Relaxed structures: R-3m RbDyS2(11-20) on P-3m1 La2O3(0001)

2 cells of RbDyS2(11-20) on 8 of La2O3(0001), with [1-10-1] along [11-20]; the film is strained by +1.6% and −1.5% in the plane and −0.4% along its normal. The learned potential PET-MAD placed the film on the substrate, for up to three pairs of terminations. DFT then relaxed up to 6 Å on each side of the interface, with the rest of the substrate held and the rest of the film rigid, and the same atoms of each slab alone.

The interface (18 Dy, 48 La, 72 O, 18 Rb and 36 S atoms), relaxed in r2SCAN+rVV10:
192
Lattice="-7.8482 0 0 3.9241 -13.5935 0 0 0 50.4" pbc="T T F"
O -3.925 -11.331 7.588
O -0.001 -11.331 7.588
O -1.963 -7.933 7.588
O 1.961 -7.933 7.588
O -3.925 -4.535 7.588
O -0.001 -4.535 7.588
O -5.888 -1.136 7.588
O -1.963 -1.136 7.588
La -1.965 -12.467 8.216
La 1.959 -12.467 8.216
La -3.927 -9.068 8.216
La -0.003 -9.068 8.216
La -5.889 -5.67 8.216
La -1.965 -5.67 8.216
La -3.927 -2.271 8.216
La -0.003 -2.271 8.216
O -3.921 -13.587 9.751
O 0.003 -13.587 9.751
O -1.959 -10.189 9.751
O 1.965 -10.189 9.751
O -3.921 -6.79 9.751
O 0.003 -6.79 9.751
O -5.883 -3.392 9.751
O -1.959 -3.392 9.751
La -3.927 -11.33 11.245
La -0.003 -11.33 11.245
La -1.965 -7.932 11.245
La 1.959 -7.932 11.245
La -3.927 -4.533 11.245
La -0.003 -4.533 11.245
La -5.889 -1.135 11.245
La -1.965 -1.135 11.245
O -1.96 -12.46 11.918
O 1.964 -12.46 11.918
O -3.922 -9.061 11.918
O 0.002 -9.061 11.918
O -5.884 -5.663 11.918
O -1.96 -5.663 11.918
O -3.922 -2.265 11.918
O 0.002 -2.265 11.918
O -3.924 -11.328 13.684
O 0 -11.328 13.684
O -1.962 -7.93 13.684
O 1.962 -7.93 13.684
O -3.924 -4.531 13.684
O 0 -4.531 13.684
O -5.886 -1.133 13.684
O -1.962 -1.133 13.684
La -1.962 -12.461 14.342
La 1.962 -12.461 14.342
La -3.924 -9.062 14.342
La 0 -9.062 14.342
La -5.886 -5.664 14.342
La -1.962 -5.664 14.342
La -3.924 -2.266 14.342
La 0 -2.266 14.342
O -1.962 -10.195 15.833
O 1.962 -10.195 15.833
O -3.924 -6.797 15.833
O 0 -6.797 15.833
O -5.886 -3.398 15.833
O -1.962 -3.398 15.833
O -3.924 0 15.833
O 0 0 15.833
La -3.924 -11.328 17.323
La 0 -11.328 17.323
La -1.962 -7.93 17.323
La 1.962 -7.93 17.323
La -3.924 -4.531 17.323
La 0 -4.531 17.323
La -5.886 -1.133 17.323
La -1.962 -1.133 17.323
O -1.962 -12.461 17.982
O 1.962 -12.461 17.982
O -3.924 -9.062 17.982
O 0 -9.062 17.982
O -5.886 -5.664 17.982
O -1.962 -5.664 17.982
O -3.924 -2.266 17.982
O 0 -2.266 17.982
O -1.944 -7.975 19.723
O 0.048 -4.615 19.687
O -5.884 -1.171 19.695
O -0.016 -11.314 19.761
O 1.987 -7.845 19.834
O -3.956 -11.302 19.865
O -3.94 -4.514 19.929
O -2.012 -1.095 19.933
La -1.994 -12.53 20.43
La 0.016 -9.082 20.417
La -3.91 -9.035 20.434
La -1.903 -5.714 20.449
La -0.004 -2.339 20.45
La 1.906 -12.399 20.514
La -5.91 -5.598 20.453
La -3.983 -2.195 20.468
O 1.929 -9.964 21.826
O -0.357 -13.39 21.891
O -1.61 -3.671 21.952
O -6.274 -3.424 22.012
O -7.556 -0.353 21.988
O -3.519 -6.838 22.054
O -1.806 -10.129 22.155
O -0.179 -6.888 22.153
O -3.926 -2.298 22.959
O 2.021 -12.535 23.067
La -3.781 -4.551 23.228
La 1.995 -8.002 23.306
La -1.912 -1.232 23.348
La -0.033 -11.52 23.468
La -1.874 -8.134 23.545
La -5.922 -1.157 23.456
La -3.959 -11.292 23.573
La 0.094 -4.546 23.598
O -5.7 -5.772 23.767
O -3.941 -9.031 24.038
O -2.057 -12.439 24.2
O 0.246 -9.287 24.396
O -0.154 -2.177 24.548
O -2.167 -4.388 24.785
S -3.439 -1.032 25.997
S 2.396 -11.387 26.205
Dy -1.406 -3.027 26.333
Rb -4.366 -6.178 26.403
S -1.609 -7.768 26.459
S 0.699 -4.663 26.535
Dy 0.421 -9.508 26.58
Rb -2.48 -13.137 26.724
Dy 1.451 -13.069 28.198
Rb -3.488 -9.645 28.253
Rb -5.371 -2.775 28.291
S -0.62 -11.196 28.351
S 1.588 -8.021 28.398
Dy -0.505 -6.183 28.373
S -2.579 -4.41 28.419
S -0.478 -1.294 28.382
S 2.491 -11.5 30.304
S -3.562 -0.952 30.313
Rb -2.507 -13.03 30.419
Dy 0.47 -9.632 30.421
S -1.576 -7.811 30.387
Rb -4.426 -6.218 30.394
S 0.561 -4.654 30.414
Dy -1.512 -2.831 30.378
Dy 1.44 -13.029 32.376
S -0.618 -11.192 32.378
Rb -3.466 -9.626 32.377
S 1.535 -8.063 32.376
Dy -0.522 -6.233 32.376
S -2.58 -4.396 32.378
Rb -5.429 -2.83 32.377
S -0.427 -1.266 32.376
Rb -2.486 -13.025 34.39
S 2.516 -11.461 34.39
Dy 0.459 -9.631 34.389
S -1.599 -7.794 34.391
Rb -4.447 -6.228 34.39
S 0.554 -4.664 34.39
Dy -1.503 -2.834 34.389
S -3.562 -0.997 34.391
Dy 1.44 -13.029 36.403
S -0.618 -11.192 36.404
Rb -3.466 -9.626 36.403
S 1.535 -8.063 36.403
Dy -0.522 -6.233 36.403
S -2.58 -4.396 36.404
Rb -5.429 -2.83 36.403
S -0.427 -1.266 36.403
Rb -2.484 -13.027 38.405
S 2.488 -11.471 38.437
Dy 0.46 -9.63 38.35
S -1.57 -7.786 38.439
Rb -4.445 -6.231 38.405
S 0.526 -4.675 38.437
Dy -1.502 -2.833 38.35
S -3.532 -0.989 38.439
S -0.679 -11.255 40.405
S 1.598 -8.003 40.4
S -2.641 -4.458 40.405
S -0.364 -1.207 40.4
Rb -3.462 -9.629 40.539
Rb -5.424 -2.833 40.539
Dy 1.443 -13.028 40.595
Dy -0.519 -6.231 40.595
Dy 0.462 -9.631 42.084
Dy -1.5 -2.835 42.084
S 2.405 -11.323 42.506
S -1.48 -7.939 42.504
S 0.443 -4.527 42.506
S -3.442 -1.142 42.504
Rb -2.485 -13.029 42.785
Rb -4.447 -6.232 42.785

The strained slab of R-3m RbDyS2(11-20) alone (18 Dy, 18 Rb and 36 S atoms), relaxed in r2SCAN+rVV10:
72
Lattice="-7.8482 0 0 3.9241 -13.5935 0 0 0 30.24" pbc="T T F"
Rb -2.485 -13.04 6.731
Rb -4.445 -6.241 6.727
S 2.395 -11.346 7.035
S -1.475 -7.943 7.035
S 0.434 -4.55 7.035
S -3.437 -1.147 7.035
Dy 0.46 -9.645 7.455
Dy -1.501 -2.848 7.455
Dy 1.441 -13.044 8.934
Dy -0.52 -6.247 8.933
Rb -3.464 -9.643 8.996
Rb -5.426 -2.848 8.996
S -0.671 -11.256 9.131
S 1.591 -8.033 9.131
S -2.632 -4.459 9.131
S -0.371 -1.237 9.131
Rb -2.482 -13.045 11.123
S 2.49 -11.494 11.089
S -1.569 -7.796 11.088
Rb -4.444 -6.247 11.122
S 0.528 -4.697 11.088
S -3.531 -1 11.088
Dy 0.46 -9.646 11.18
Dy -1.501 -2.849 11.18
Dy 1.442 -13.046 13.111
S -0.616 -11.209 13.113
Rb -3.464 -9.643 13.112
S 1.537 -8.079 13.112
Dy -0.52 -6.249 13.111
S -2.578 -4.412 13.113
Rb -5.426 -2.846 13.112
S -0.425 -1.282 13.112
Rb -2.483 -13.041 15.125
S 2.518 -11.477 15.125
Dy 0.461 -9.647 15.125
S -1.597 -7.811 15.126
Rb -4.445 -6.244 15.125
S 0.556 -4.681 15.125
Dy -1.501 -2.851 15.125
S -3.559 -1.014 15.126
Dy 1.442 -13.046 17.138
S -0.616 -11.209 17.139
Rb -3.464 -9.643 17.138
S 1.537 -8.079 17.138
Dy -0.52 -6.249 17.138
S -2.578 -4.412 17.139
Rb -5.426 -2.846 17.138
S -0.425 -1.282 17.138
Rb -2.481 -13.044 19.14
Dy 0.462 -9.646 19.085
Rb -4.443 -6.247 19.14
Dy -1.5 -2.849 19.085
S 2.49 -11.488 19.172
S -1.568 -7.802 19.174
S 0.528 -4.691 19.172
S -3.53 -1.006 19.174
S -0.676 -11.272 21.14
S 1.6 -8.02 21.135
S -2.638 -4.475 21.14
S -0.362 -1.223 21.135
Dy 1.445 -13.044 21.329
Rb -3.46 -9.646 21.274
Dy -0.517 -6.248 21.329
Rb -5.422 -2.849 21.274
Dy 0.465 -9.648 22.819
Dy -1.498 -2.851 22.819
S 2.408 -11.34 23.241
S -1.478 -7.955 23.239
S 0.446 -4.543 23.241
S -3.44 -1.158 23.239
Rb -2.483 -13.046 23.52
Rb -4.445 -6.249 23.52
